Relaxed structures from a DFT study of the aqueous cleavage of the Hf-N bond of Hf(NH2)3-NHHf(NH2)3 (a cluster model of a nitrogen-rich nitride of Hf) by HCl; 3 further explicit waters, its parts already together

They can include metastable forms and fragments. Learned potentials proposed many of the starting structures.

The reactants' complex (1 Cl, 20 H, 2 Hf, 7 N and 3 O atoms, singlet), relaxed in B3LYP-D4 in a continuum of water:
33
pbc="F F F"
N 0.809 -3.702 -0.167
Hf -0.356 -1.663 -0.498
N -0.78 -1.944 1.955
N 1.727 -0.899 0.374
N -1.111 0.431 -0.091
Hf 0.145 2.277 -0.642
N -0.357 1.421 -2.753
N 0.03 2.592 1.673
N -0.19 4.274 -1.125
Cl 1.3 0.147 3.542
O -2.133 -2.677 -0.59
O 1.962 1.93 -0.701
O 0.104 -1.402 -2.295
H 1.065 -3.887 0.807
H 1.678 -3.746 -0.707
H -1.761 -1.734 2.157
H -0.624 -2.896 2.296
H 1.965 0.004 -0.069
H 2.516 -1.528 0.202
H -1.105 4.725 -1.188
H 0.238 1.817 -3.485
H -0.198 0.391 -2.735
H -0.923 2.768 2.006
H 0.394 1.795 2.226
H 0.518 4.974 -1.35
H -1.324 1.577 -3.05
H -2.507 -2.91 -1.451
H -0.217 -1.323 2.557
H 0.583 3.408 1.951
H -1.974 0.493 -0.646
H 1.714 -0.707 1.387
H 0.242 -4.5 -0.471
H -1.431 0.495 0.88

The products' complex (1 Cl, 20 H, 2 Hf, 7 N and 3 O atoms, singlet), relaxed in B3LYP-D4 in a continuum of water:
33
pbc="F F F"
N -1.289 1.42 -2.705
Hf 0.53 1.005 -1.185
N -1.405 1.165 0.265
N 0.323 3.513 -1.079
N 2.03 1.51 -2.581
Hf -0.27 -1.975 2.357
N 1.443 -2.276 0.815
N -1.369 -2.296 0.294
N 0.772 -2.997 3.835
Cl -2.635 -2.247 3.255
O 1.533 1.138 0.607
O 0.055 -0.175 2.631
O 0.382 -0.868 -1.46
H -2.036 0.728 -2.596
H -0.972 1.347 -3.676
H -2.223 0.642 -0.056
H -1.732 2.112 0.468
H 0.169 3.953 -1.99
H -0.415 3.863 -0.463
H 1.368 -2.583 4.553
H 1.601 -3.255 0.561
H 1.224 -1.755 -0.061
H -1.418 -3.28 0.016
H -0.846 -1.787 -0.454
H 0.808 -4.012 3.943
H 2.332 -1.924 1.178
H 1.114 0.689 1.375
H -1.117 0.748 1.163
H -2.332 -1.952 0.298
H 2.387 2.446 -2.778
H 1.199 3.904 -0.72
H -1.734 2.338 -2.617
H 2.523 0.859 -3.193

An intermediate (1 Cl, 20 H, 2 Hf, 7 N and 3 O atoms, singlet), relaxed in B3LYP-D4 in a continuum of water:
33
pbc="F F F"
N 3.011 1.351 2.288
Hf 0.86 0.505 1.709
N 0.446 2.88 0.985
N 1.941 0.652 -0.398
N -1.111 0.209 0.671
Hf -1.451 -0.765 -1.363
N -1.633 -2.485 -2.988
N 0.063 -2.441 -0.522
N -3.174 0.243 -2.012
Cl -3.189 -2.411 0.001
O 0.196 1.197 3.518
O -0.147 0.192 -2.306
O 1.244 -1.309 1.957
H 3.182 1.233 3.291
H 3.776 0.868 1.807
H 1.254 3.501 1.086
H -0.302 3.299 1.544
H 2.41 1.541 -0.587
H 2.651 -0.076 -0.513
H -3.214 1.024 -2.667
H -2.032 -2.126 -3.86
H -0.74 -2.919 -3.237
H 0.5 -2.138 0.369
H -0.403 -3.332 -0.338
H -4.131 -0.003 -1.757
H -2.249 -3.239 -2.674
H 0.17 0.623 4.295
H 0.15 2.959 0.008
H 0.83 -2.638 -1.17
H -1.606 1.105 0.615
H 1.239 0.508 -1.157
H 3.135 2.349 2.093
H -1.679 -0.356 1.314

A reactant or product on its own (1 Cl, 6 H, 1 Hf and 3 N atoms, singlet), relaxed in B3LYP-D4 in a continuum of water:
11
pbc="F F F"
N -1.13 0.247 -1.543
Hf -0.236 -0.328 0.199
N -0.124 1.286 1.441
N 1.65 -0.973 -0.227
Cl -1.527 -2.141 1.269
H -0.781 0.132 -2.495
H -2.05 0.692 -1.578
H -0.548 2.206 1.322
H 0.375 1.264 2.334
H 1.839 -1.702 -0.919
H 2.532 -0.683 0.198
